Relaxed structures from a DFT study of an N vacancy near the interface of Al2O3 on GaN(0001)

They can include metastable forms and reference structures, such as a clean host or a free molecule. Learned potentials proposed many of the starting structures, and made any amorphous part.

A periodic cell (Al52Ga75H4N74O79, charge -2, net moment 1 μB), relaxed in HSE06:
284
Lattice="11.4785 0 0 -0.4415 11.47 0 -0.3313 -0.3754 23.6772" pbc="T T T"
N 0.801 10.143 0.037
N 8.666 2.551 0.135
N 2.485 4.026 0.074
N 6.533 0.152 0.242
N 0.287 1.739 0.214
N 10.888 4.86 0.181
N 4.764 6.264 0.181
N 6.979 8.496 0.161
N 3.906 9.369 0.194
N 1.697 7.085 0.275
N 10.131 7.958 0.293
N 9.134 10.933 0.295
Ga 5.131 1.454 0.653
Ga 2.13 2.216 0.701
Ga 7.181 3.906 0.682
Ga 4.31 4.48 0.729
Ga 2.55 10.639 0.749
Ga 10.414 3.078 0.807
Ga 1.192 5.274 0.821
Ga 6.873 6.473 0.823
Ga 3.524 7.558 0.826
Ga 5.693 9.775 0.829
Ga 10.95 11.371 0.806
Ga 8.274 0.789 0.861
Ga 9.457 6.182 0.893
Ga 0.392 8.411 0.853
Ga 8.683 9.087 0.893
N 5.194 1.443 2.651
N 2.118 2.206 2.672
N 7.414 3.72 2.742
N 4.321 4.478 2.702
N 2.559 10.628 2.712
N 10.963 11.385 2.748
N 8.296 0.7 2.785
N 10.506 2.987 2.75
N 1.252 5.269 2.759
N 6.571 6.762 2.779
N 3.463 7.561 2.765
N 0.387 8.351 2.789
N 8.744 9.098 2.819
N 5.669 9.844 2.766
N 9.68 6.039 2.868
Ga 3.445 0.945 3.34
Ga 5.657 3.215 3.342
Ga 4.799 6.261 3.341
Ga 6.516 0.182 3.361
Ga 0.359 1.709 3.364
Ga 8.732 2.488 3.398
Ga 2.57 3.98 3.358
Ga 10.975 4.759 3.423
Ga 7.889 5.491 3.409
Ga 1.698 7.051 3.402
Ga 10.092 7.827 3.428
Ga 6.979 8.546 3.402
Ga 3.889 9.354 3.372
Ga 0.813 10.13 3.412
Ga 9.185 10.89 3.4
N 6.529 0.179 5.318
N 3.439 0.936 5.303
N 0.362 1.692 5.324
N 5.652 3.218 5.31
N 2.558 3.981 5.322
N 4.775 6.283 5.314
N 3.881 9.355 5.327
N 8.759 2.463 5.357
N 10.97 4.74 5.379
N 7.872 5.511 5.363
N 1.681 7.044 5.354
N 10.084 7.823 5.378
N 6.983 8.585 5.356
N 0.8 10.113 5.356
N 9.197 10.883 5.353
Ga 4.329 4.498 5.931
Ga -0.076 -0.082 5.997
Ga 8.299 0.677 5.969
Ga 5.199 1.444 5.952
Ga 2.119 2.201 5.974
Ga 10.525 2.958 5.997
Ga 7.419 3.731 5.964
Ga 1.248 5.259 5.999
Ga 9.637 6.026 5.978
Ga 6.544 6.791 5.955
Ga 3.453 7.561 5.951
Ga 0.367 8.327 6.001
Ga 8.756 9.096 5.986
Ga 5.65 9.866 5.957
Ga 2.562 10.63 5.976
N 8.301 0.665 7.925
N 5.185 1.446 7.904
N 2.108 2.197 7.939
N 7.421 3.736 7.919
N 4.323 4.509 7.881
N 9.623 6.021 7.935
N 6.549 6.813 7.907
N 3.44 7.572 7.908
N 8.773 9.092 7.94
N 5.642 9.88 7.911
N 2.545 10.626 7.929
N -0.065 -0.096 7.957
N 10.529 2.947 7.958
N 1.234 5.259 7.973
N 0.363 8.314 7.956
Ga 8.746 2.449 8.542
Ga 5.642 3.231 8.508
Ga 2.582 3.974 8.548
Ga 4.779 6.296 8.493
Ga 6.986 8.615 8.518
Ga 3.875 9.361 8.539
Ga 6.522 0.198 8.556
Ga 3.432 0.928 8.583
Ga 0.362 1.668 8.633
Ga 10.92 4.745 8.584
Ga 7.855 5.527 8.557
Ga 1.691 7.053 8.58
Ga 10.079 7.788 8.588
Ga 0.802 10.085 8.617
Ga 9.204 10.88 8.582
N 5.635 3.251 10.441
N 4.789 6.316 10.423
N 6.497 0.245 10.508
N 3.406 0.92 10.544
N 8.747 2.454 10.483
N 2.61 3.968 10.515
N 7.82 5.532 10.528
N 10.077 7.754 10.548
N 6.995 8.667 10.455
N 3.862 9.374 10.487
N 9.225 10.887 10.534
N 0.352 1.63 10.636
N 10.883 4.741 10.566
N 1.707 7.025 10.571
N 0.811 10.017 10.588
Ga 7.398 3.718 11.045
Ga 1.232 5.21 11
Ga 10.482 2.926 11.138
Ga 4.381 4.554 11.075
Ga 6.52 6.871 11.065
Ga 3.496 7.585 11.082
Ga 8.782 9.109 11.085
Ga 5.638 9.922 11.06
Ga 8.29 0.673 11.168
Ga 5.154 1.514 11.161
Ga 2.127 2.207 11.2
Ga 2.545 10.611 11.21
Ga 9.542 6.019 11.271
Ga 0.348 8.233 11.252
Ga -0.501 11.268 11.299
H 8.322 0.647 12.71
O 1.113 5.016 12.838
O 6.579 7.39 12.836
O 4.803 1.9 12.945
O 7.306 3.357 12.87
O 4.763 4.764 12.939
O 3.889 7.515 12.89
O 9.072 8.97 12.923
O 5.337 10.003 12.883
O 1.832 2.441 13.05
O 10.395 2.988 13.089
O 9.022 6.146 13.143
O -0.247 10.698 13.105
O 2.556 10.838 13.107
O 0.227 7.849 13.176
Al 5.593 3.28 13.734
Al 8.137 7.682 13.652
Al 0.509 3.579 13.779
Al 5.295 8.391 13.801
Al 8.719 2.888 13.867
Al 4.037 6.08 13.91
Al 0.844 6.37 13.926
Al 4.168 10.899 13.938
Al 10.568 9.195 14.063
Al 1.127 11.127 14.308
Al 2.819 2.375 14.531
O 8.647 1.33 14.764
O -0.289 5.23 14.812
O 2.435 6.197 14.755
O 6.964 8.627 14.848
Al 9.338 5.744 14.905
O 5.517 0.465 15.031
O 4.103 3.539 14.998
O 4.253 9.423 14.975
O 8.948 4.03 15.145
O 5.079 6.87 15.065
O 9.643 7.641 15.098
O 3.027 0.74 15.247
O 0.418 0.782 15.174
O 6.642 2.955 15.213
O 0.709 9.625 15.243
O 9.44 10.251 15.214
Al 10.146 0.503 15.358
O 1.343 3.144 15.363
Al 7.011 1.166 15.596
O 7.516 5.946 15.682
Al 7.96 9.644 15.929
Al 6.497 7.334 16.122
Al 7.443 4.212 16.248
Al 4.483 0.838 16.519
Al 2.423 6.494 16.5
Al 0.618 1.967 16.639
Al -0.139 5.055 16.605
O 7.241 11.086 16.551
Al 4.289 3.928 16.712
Al 4.069 9.157 16.662
O 10.328 1.428 16.836
O 2.583 8.217 16.843
O 9.744 5.833 16.895
O 0.748 6.495 16.887
Al 0.971 9.096 16.892
Al 9.618 7.627 17.002
O 7.966 8.282 17.069
O 6.139 1.426 17.216
O 3.793 2.352 17.328
O 5.879 4.483 17.308
O 3.205 5.199 17.398
O 5.328 8.063 17.357
O 10.758 8.916 17.434
O -0.037 3.548 17.496
O 3.973 10.744 17.466
O 8.509 3.813 17.717
Al 9.563 2.457 18.006
Al 7.139 0.347 18.079
O 1.476 1.397 18.131
O 1.53 9.854 18.474
Al 9.083 5.372 18.571
O 8.487 1.189 18.733
O 9.669 7.208 18.945
Al 3.267 2.328 19.029
Al 5.821 4.644 19.093
Al 5.06 7.692 19.077
Al 10.259 9.34 19.113
Al 1.513 -0.019 19.209
O 2.089 3.701 19.343
O 8.657 10.128 19.347
O 5.899 10.776 19.258
O -0.662 11.05 19.312
Al 0.27 3.504 19.398
O 10.682 4.987 19.378
Al 2.911 5.325 19.388
O 4.631 6.018 19.362
O 3.723 8.813 19.417
Al 4.074 10.648 19.368
O 10.528 2.227 19.511
O 7.492 5.252 19.503
O 1.655 6.647 19.465
O 3.376 0.585 19.576
Al 9.828 0.528 19.7
O 4.776 3.313 19.679
Al 1.915 8.451 19.66
Al -0.232 6.676 19.796
O 6.498 8.073 19.949
Al 7.105 9.668 19.885
O 0.08 8.498 20.058
O 1.553 -0.278 21.119
O 6.72 2.147 21.268
O 0.48 3.709 21.315
O 3.083 5.124 21.291
Al 7.607 5.174 21.275
O 3.944 10.623 21.318
O 9.261 0.66 21.422
O 3.298 2.284 21.452
O 5.869 4.832 21.525
O 10.735 6.335 21.525
O 2.01 8.666 21.469
Al 5.216 2.957 21.566
O 8.892 3.954 21.594
O 7.243 9.731 21.645
Al 3.124 0.46 21.684
O 4.807 7.649 21.721
O 10.005 9.291 21.717
O 8.006 6.854 21.75
Al 0.454 9.615 21.79
Al 8.282 2.183 21.946
Al 2.194 3.67 21.874
Al 6.611 8.048 21.946
Al 10.561 4.58 22.007
Al 4.492 5.904 22.04
Al 3.64 9.006 22.026
Al 9.622 7.544 22.177
Al 8.742 10.499 22.164
H 6.244 -0.261 22.901
H -0.073 1.344 22.872
H 1.365 6.737 22.935
N 3.051 0.514 23.637
N 5.137 2.792 23.556

A periodic cell (Al104Ga150H8N149O158, charge +3), relaxed in HSE06:
569
Lattice="11.037 11.47 0 -11.92 11.47 0 -0.3313 -0.3754 23.6772" pbc="T T T"
N -3.622 5.499 0.041
N 0.787 10.085 0.035
N -6.352 14.72 0.001
N 0.354 21.59 0.031
N 2.53 4.017 0.067
N -0.531 4.784 0.122
N -4.527 8.559 0.15
N -3.184 13.94 0.109
N 8.298 13.931 0.115
N 2.091 15.46 0.058
N -0.974 16.257 0.076
N 0.33 1.701 0.191
N 4.722 6.272 0.199
N 1.651 7.063 0.245
N 6.973 8.572 0.167
N -7.585 9.374 0.175
N 3.905 9.366 0.182
N -5.388 11.654 0.235
N 6.1 11.669 0.218
N -0.12 13.167 0.19
N 4.3 17.739 0.156
N 1.234 18.54 0.246
N -1.45 7.832 0.291
N -2.321 10.882 0.265
N 9.153 10.894 0.281
N -1.863 19.338 0.293
Ga -8.93 10.638 0.743
Ga 2.53 10.636 0.738
Ga -6.811 12.91 0.685
Ga 4.705 12.972 0.673
Ga -9.778 13.679 0.701
Ga 1.716 13.657 0.698
Ga 6.909 15.215 0.675
Ga 3.879 15.944 0.741
Ga -1.012 3.02 0.776
Ga 4.277 4.467 0.791
Ga 1.207 5.24 0.799
Ga -1.91 6.003 0.802
Ga -4.928 6.75 0.766
Ga 3.391 7.61 0.826
Ga 0.311 8.364 0.838
Ga -5.82 9.82 0.825
Ga 5.634 9.911 0.83
Ga -0.514 11.334 0.793
Ga -1.434 14.476 0.788
Ga -4.683 14.833 0.821
Ga 0.848 16.701 0.78
Ga 3.051 19.049 0.813
Ga -0.041 19.892 0.836
Ga -0.957 22.833 0.804
Ga -2.806 9.073 0.883
Ga 8.694 9.123 0.919
Ga -3.609 12.139 0.857
Ga 7.86 12.219 0.854
Ga 6.224 7.07 0.969
Ga -1.9 17.606 0.97
N 2.11 2.21 2.67
N -0.981 2.979 2.723
N 4.298 4.499 2.734
N 1.223 5.27 2.739
N -4.955 6.794 2.725
N -8.939 10.631 2.703
N 2.535 10.626 2.702
N -0.532 11.379 2.733
N 10.952 11.382 2.74
N -6.737 12.923 2.666
N 4.737 12.918 2.659
N 1.665 13.677 2.666
N -1.421 14.453 2.724
N -4.527 15.206 2.679
N 6.947 15.205 2.671
N 3.858 15.967 2.702
N 0.774 16.739 2.721
N 2.99 19.039 2.747
N -1.873 6.021 2.75
N 6.513 6.807 2.784
N 3.429 7.571 2.756
N 0.344 8.337 2.768
N -2.764 9.099 2.804
N 8.722 9.102 2.823
N -5.836 9.863 2.758
N 5.645 9.863 2.758
N -3.635 12.172 2.774
N 7.842 12.168 2.775
N -2.295 17.499 2.782
N -0.092 19.809 2.762
Ga 2.987 12.411 3.345
Ga 5.194 14.694 3.334
Ga 0.347 1.71 3.366
Ga 2.523 3.98 3.378
Ga -0.548 4.758 3.391
Ga -3.645 5.505 3.361
Ga 4.707 6.27 3.419
Ga 1.65 7.05 3.406
Ga -1.432 7.806 3.396
Ga -4.529 8.57 3.409
Ga -7.612 9.361 3.377
Ga 3.856 9.371 3.386
Ga 0.79 10.116 3.407
Ga -2.298 10.878 3.41
Ga 9.181 10.914 3.414
Ga -5.417 11.651 3.379
Ga 6.061 11.678 3.379
Ga -8.5 12.411 3.354
Ga -0.08 13.158 3.367
Ga -3.17 13.936 3.409
Ga 8.278 13.968 3.374
Ga -6.321 14.685 3.377
Ga 2.112 15.446 3.361
Ga -0.947 16.193 3.439
Ga -4.081 16.979 3.372
Ga 4.32 17.747 3.358
Ga 1.237 18.519 3.397
Ga -1.851 19.327 3.446
Ga 0.357 21.6 3.411
Ga 6.963 8.627 3.462
N 0.345 1.698 5.315
N 2.536 3.988 5.325
N -0.539 4.755 5.338
N -3.635 5.52 5.309
N 4.752 6.295 5.337
N 1.66 7.047 5.344
N -1.421 7.812 5.341
N -4.517 8.591 5.347
N -7.614 9.359 5.321
N 3.863 9.361 5.325
N 0.78 10.11 5.345
N -2.298 10.886 5.349
N 9.182 10.887 5.348
N -5.404 11.656 5.317
N 6.073 11.656 5.318
N -8.498 12.411 5.303
N 2.978 12.409 5.298
N -0.098 13.165 5.316
N -3.182 13.944 5.338
N 8.294 13.945 5.322
N -6.279 14.7 5.307
N 5.197 14.697 5.288
N 2.093 15.456 5.313
N -4.073 16.991 5.298
N 4.314 17.761 5.306
N 1.218 18.513 5.336
N 0.341 21.578 5.343
N 6.965 8.597 5.371
N -0.978 16.219 5.358
N -1.859 19.284 5.361
Ga 3.872 15.971 5.929
Ga -0.088 -0.077 5.998
Ga 2.098 2.204 5.982
Ga -0.976 2.97 5.98
Ga 4.303 4.5 5.952
Ga 1.215 5.266 5.998
Ga -1.874 6.027 5.971
Ga -4.951 6.796 5.955
Ga 6.527 6.802 5.969
Ga -8.044 7.567 5.954
Ga 3.417 7.58 5.974
Ga 0.336 8.326 5.997
Ga -2.739 9.092 5.983
Ga 8.746 9.108 6.003
Ga -5.847 9.869 5.969
Ga 5.623 9.884 5.979
Ga -8.934 10.629 5.98
Ga 2.537 10.637 5.983
Ga -0.532 11.386 6.005
Ga -3.637 12.144 5.981
Ga 7.844 12.163 5.969
Ga -6.737 12.912 5.963
Ga 4.738 12.925 5.955
Ga 1.661 13.672 5.98
Ga -1.406 14.426 6.002
Ga -4.516 15.211 5.97
Ga 6.96 15.213 5.955
Ga 0.793 16.734 6.004
Ga -2.309 17.497 5.985
Ga -0.087 19.797 6.003
N 2.094 2.203 7.934
N -0.965 2.958 7.933
N -4.07 3.742 7.899
N 4.312 4.516 7.88
N -1.875 6.023 7.916
N -4.941 6.815 7.895
N 6.541 6.817 7.897
N -8.053 7.572 7.897
N 3.422 7.581 7.91
N 0.345 8.316 7.944
N -2.718 9.094 7.927
N 8.764 9.096 7.935
N -5.85 9.886 7.911
N 5.629 9.884 7.911
N -8.947 10.626 7.92
N 2.528 10.634 7.925
N -11.996 11.375 7.942
N -3.635 12.139 7.925
N 7.853 12.146 7.911
N -6.746 12.922 7.898
N 4.729 12.922 7.895
N 1.651 13.669 7.933
N -1.401 14.42 7.947
N -4.51 15.215 7.905
N 3.868 15.98 7.868
N -2.317 17.493 7.919
N -0.094 19.783 7.942
N 1.214 5.265 7.959
N -0.52 11.376 7.954
N 0.775 16.73 7.961
Ga -2.744 2.46 8.543
Ga 2.565 3.984 8.544
Ga -6.711 6.296 8.492
Ga 4.765 6.309 8.497
Ga -4.504 8.616 8.521
Ga 6.976 8.622 8.525
Ga -7.617 9.36 8.543
Ga 3.858 9.374 8.55
Ga -3.184 13.922 8.543
Ga -6.292 14.703 8.514
Ga 5.192 14.705 8.509
Ga 2.131 15.443 8.547
Ga 0.338 1.674 8.618
Ga -0.578 4.752 8.582
Ga -3.638 5.528 8.561
Ga 1.672 7.059 8.586
Ga -1.417 7.789 8.588
Ga -10.691 10.088 8.614
Ga 0.788 10.085 8.625
Ga -2.286 10.878 8.59
Ga 9.193 10.889 8.585
Ga -5.417 11.673 8.576
Ga 6.073 11.679 8.553
Ga -8.501 12.398 8.577
Ga 2.978 12.404 8.593
Ga -0.088 13.135 8.643
Ga -1.015 16.219 8.583
Ga -4.081 17.003 8.568
Ga 1.238 18.528 8.578
Ga -1.854 19.263 8.591
N -6.697 6.311 10.413
N 4.783 6.332 10.412
N 6.992 8.671 10.45
N -6.297 14.722 10.436
N 5.191 14.721 10.434
N -2.737 2.463 10.476
N 2.601 3.982 10.497
N -3.663 5.53 10.52
N -1.41 7.754 10.537
N -4.493 8.666 10.45
N -7.628 9.366 10.479
N 3.854 9.39 10.483
N -2.265 10.887 10.536
N 9.22 10.893 10.525
N -5.451 11.726 10.53
N 6.061 11.722 10.487
N -8.527 12.389 10.524
N 2.957 12.401 10.547
N -3.18 13.928 10.469
N 2.158 15.44 10.502
N -1.045 16.217 10.549
N -4.111 17.008 10.52
N -1.85 19.228 10.537
N 0.331 1.639 10.599
N -0.601 4.748 10.553
N 1.702 7.03 10.565
N -10.68 10.022 10.572
N 0.804 10.019 10.586
N -0.091 13.103 10.638
N 1.257 18.501 10.552
Ga 1.223 5.217 11.008
Ga -4.53 15.191 11.033
Ga 0.786 16.688 10.988
Ga 2.109 2.21 11.149
Ga -1.005 2.935 11.143
Ga -4.088 3.719 11.062
Ga 4.375 4.569 11.065
Ga -4.965 6.865 11.065
Ga 6.51 6.88 11.081
Ga -7.986 7.577 11.088
Ga 3.492 7.602 11.083
Ga -2.707 9.106 11.097
Ga 8.777 9.119 11.091
Ga -5.853 9.915 11.069
Ga 5.638 9.935 11.054
Ga -1.444 14.398 11.131
Ga 3.935 16.019 11.072
Ga -8.942 10.605 11.197
Ga 2.537 10.62 11.224
Ga -3.643 12.148 11.171
Ga 7.844 12.152 11.173
Ga -6.806 13.001 11.18
Ga 4.721 12.98 11.155
Ga 1.684 13.686 11.226
Ga -0.1 19.71 11.244
Ga -1.943 6.022 11.272
Ga 0.337 8.234 11.254
Ga -11.987 11.281 11.29
Ga -0.51 11.264 11.314
Ga -2.386 17.496 11.263
H -3.595 12.133 12.711
H 7.894 12.121 12.714
O 1.104 5.006 12.839
O -4.891 7.361 12.833
O 6.596 7.422 12.838
O -4.614 14.817 12.845
O 0.683 16.511 12.816
O -7.595 7.465 12.888
O 3.911 7.555 12.879
O -2.404 8.947 12.922
O -6.16 9.953 12.882
O 5.356 10.05 12.867
O 6.879 14.827 12.884
O 4.306 16.189 12.927
O -7.106 16.298 12.898
O -2.823 20.46 12.921
O 1.823 2.398 12.979
O 4.427 13.301 12.951
O -7.254 13.499 12.952
O -1.065 3 13.086
O -2.433 6.127 13.135
O -0.241 10.687 13.109
O -8.914 10.821 13.076
O 2.56 10.849 13.11
O 1.402 13.953 13.075
O -1.524 14.474 13.059
O -2.885 17.628 13.116
O -0.677 22.211 13.092
O 0.225 7.83 13.152
O -0.196 19.343 13.153
Al -3.337 7.658 13.662
Al 5.158 14.723 13.748
Al -6.305 14.813 13.719
Al -3.759 19.17 13.653
Al 0.562 3.54 13.767
Al -6.182 8.34 13.803
Al 5.313 8.446 13.798
Al 0.056 15.083 13.767
Al -2.738 2.908 13.887
Al 4.075 6.117 13.891
Al 0.857 6.367 13.928
Al 4.194 10.981 13.915
Al -3.198 14.347 13.855
Al 3.589 17.499 13.92
Al 0.422 17.864 13.908
Al -7.328 10.829 13.952
Al -0.905 9.176 14.071
Al -1.329 20.705 14.058
Al 1.14 11.079 14.336
Al -10.335 11.164 14.294
Al -8.948 13.82 14.348
Al 2.336 13.871 14.598
O 2.467 6.203 14.724
O -3.239 12.789 14.745
O -4.523 8.602 14.849
O 8.224 12.817 14.779
O -0.721 16.708 14.768
O 1.989 17.658 14.77
O -0.26 5.273 14.866
Al -2.113 5.738 14.907
O 7 8.646 14.851
O -7.775 15.073 14.938
Al -2.561 17.214 14.877
O -7.238 9.373 14.983
O 4.289 9.483 14.957
O -6.371 11.918 14.956
O 3.653 15.028 15.019
O -6.388 6.822 15.059
O 5.091 6.905 15.072
O -1.855 7.622 15.106
O 5.104 11.962 15.058
O -2.942 15.496 15.123
O -2.25 19.104 15.087
O 0.453 0.794 15.208
O -2.507 4.036 15.178
O 0.701 9.553 15.243
O -2.04 10.224 15.207
O 9.482 10.282 15.236
O -8.834 12.197 15.169
O -0.004 12.218 15.196
O -5.24 14.418 15.17
O 6.2 14.458 15.246
O 0.292 21.119 15.22
O 1.463 3.122 15.281
O 2.6 12.223 15.259
Al -1.761 11.939 15.36
Al 9.738 12.018 15.387
O 0.834 14.634 15.396
Al -4.885 12.621 15.55
Al 6.595 12.662 15.615
O -3.925 5.957 15.698
O -4.373 17.423 15.652
Al -3.529 9.633 15.917
Al 8.002 9.656 15.936
Al -4.987 7.314 16.127
Al 6.534 7.346 16.106
Al -4.449 15.679 16.207
Al -4.011 4.237 16.286
Al 2.502 6.542 16.453
O -4.228 11.087 16.531
Al -7.407 12.3 16.451
Al 4.068 12.318 16.523
Al -0.553 16.435 16.546
Al 1.98 17.93 16.521
Al 0.693 2.071 16.598
Al 4.131 9.201 16.639
O 7.274 11.092 16.568
Al -7.648 15.425 16.642
Al -0.091 5.207 16.656
Al -7.425 9.133 16.67
Al 0.163 13.388 16.658
Al 3.92 15.411 16.742
O -1.101 1.586 16.81
O 0.79 6.721 16.803
O 2.693 8.231 16.844
O -8.923 8.197 16.865
Al 0.956 8.894 16.873
O -1.595 12.848 16.855
O -2.14 17.256 16.883
O 0.328 17.838 16.945
Al 0.559 20.618 16.87
O -1.702 5.865 17.009
Al -1.906 7.635 17.008
Al -2.267 19.054 16.98
O -3.542 8.296 17.093
O -3.901 19.753 17.073
O -5.777 12.896 17.161
O 5.728 12.915 17.241
O -8.098 13.834 17.248
O -6.046 15.975 17.22
O 3.373 13.829 17.318
O 3.197 5.215 17.392
O -6.176 8.03 17.356
O 5.388 8.096 17.358
O -7.518 10.748 17.44
O 5.486 15.989 17.386
O 2.808 16.668 17.437
O -1.113 20.338 17.419
O 0.194 3.697 17.491
O -0.75 8.893 17.455
O 4.018 10.761 17.493
O -0.519 14.979 17.537
O -3.419 15.258 17.708
O -2.961 3.85 17.775
Al -1.973 2.456 18.026
Al -4.785 11.827 18.043
Al -2.358 13.901 18.008
Al 6.703 11.805 18.083
O -10.375 12.933 18.144
O 1.044 12.855 18.158
O 1.543 9.783 18.465
O -9.931 9.884 18.473
Al -2.799 16.798 18.549
Al -2.415 5.381 18.716
O -3.448 12.646 18.749
O 8.067 12.624 18.748
Al -8.697 13.771 18.893
O -2.222 18.594 18.941
Al 5.095 7.69 19.049
Al 2.86 13.778 19.004
Al -6.086 16.101 18.973
O -1.805 7.236 19.067
Al -6.423 7.674 19.072
Al -1.223 9.282 19.136
Al -1.597 20.841 19.057
O -5.588 10.798 19.23
Al 1.085 11.392 19.188
Al -10.372 11.48 19.203
Al 5.447 16.11 19.206
Al -7.4 10.653 19.336
O 5.942 10.747 19.273
O -0.641 11.001 19.334
O -12.098 11.079 19.258
Al 0.326 3.508 19.353
O 2.169 3.689 19.408
Al 2.939 5.332 19.366
O 4.673 6.009 19.376
O -7.752 8.815 19.422
O -2.808 10.127 19.404
O 8.727 10.096 19.398
Al 4.111 10.642 19.372
Al -0.143 14.882 19.386
O 1.676 15.133 19.379
Al 2.476 16.782 19.371
O -0.918 2.244 19.463
O -0.773 4.975 19.47
O -6.841 6.011 19.452
O 1.664 6.629 19.459
O 3.771 8.798 19.481
O -1.405 13.651 19.526
O -1.263 16.367 19.533
O -4.442 16.704 19.47
O 1.214 18.11 19.474
O 2.954 12.046 19.608
O -8.527 12.088 19.6
Al 1.482 19.917 19.635
O -3.947 5.203 19.72
Al 1.944 8.435 19.659
Al -2.082 11.948 19.674
Al 9.44 12.01 19.689
O 4.362 14.745 19.69
O -7.081 14.791 19.655
Al -0.648 18.123 19.775
Al -0.217 6.676 19.856
O -5.004 8.106 19.947
Al 7.154 9.639 19.866
Al -4.391 9.697 19.87
O 6.529 8.04 19.971
O 0.112 8.495 20.113
O -0.361 19.979 20.05
O -10.351 11.207 21.128
O 1.148 11.155 21.134
Al -4.316 16.615 21.206
O 0.546 3.635 21.309
O 3.117 5.133 21.312
O -7.516 10.625 21.315
O 3.995 10.62 21.341
O 0.07 15.056 21.328
O 2.586 16.602 21.305
O -2.629 12.111 21.422
O 8.89 12.104 21.415
O 6.287 13.547 21.355
O -5.21 13.562 21.351
O 2.041 8.622 21.485
O -9.466 8.659 21.458
O 2.956 13.74 21.539
Al -6.687 14.434 21.481
O 5.359 16.238 21.542
O -1.144 17.808 21.543
O -2.521 3.854 21.589
O -0.703 6.315 21.587
O 7.284 9.691 21.646
O -4.269 9.769 21.643
O -8.472 13.767 21.566
Al 4.799 14.411 21.555
O -3.056 15.4 21.612
Al -3.884 5.132 21.653
O -3.479 6.923 21.735
O -6.669 7.646 21.746
O -1.466 9.255 21.75
Al -8.751 11.936 21.656
Al 2.719 11.912 21.66
O -5.997 16.275 21.68
Al 2.251 3.65 21.834
O 4.85 7.628 21.782
Al 0.47 9.573 21.758
Al 1.787 15.097 21.833
Al -1.334 16.012 21.812
O -3.925 18.248 21.84
O -1.886 20.712 21.777
Al 0.032 21.075 21.757
Al -0.874 4.514 21.911
Al 6.63 8.033 21.893
Al -4.866 8.072 21.886
Al -3.602 13.599 21.884
Al 7.898 13.612 21.91
Al 4.522 5.893 22.009
Al -7.832 9.006 21.991
Al 3.664 8.999 21.99
Al 4.028 17.363 21.963
Al -1.871 7.522 22.142
Al -2.728 10.467 22.117
Al 8.779 10.475 22.135
Al -2.294 18.986 22.138
H -0.471 12.775 22.848
H -0.025 1.308 22.85
H 1.312 6.723 22.904
H -5.684 11.238 22.893
H 5.792 11.271 22.875
H 0.909 18.198 22.904
N -8.847 11.992 23.642
N 2.646 11.981 23.647
N 4.815 14.338 23.648
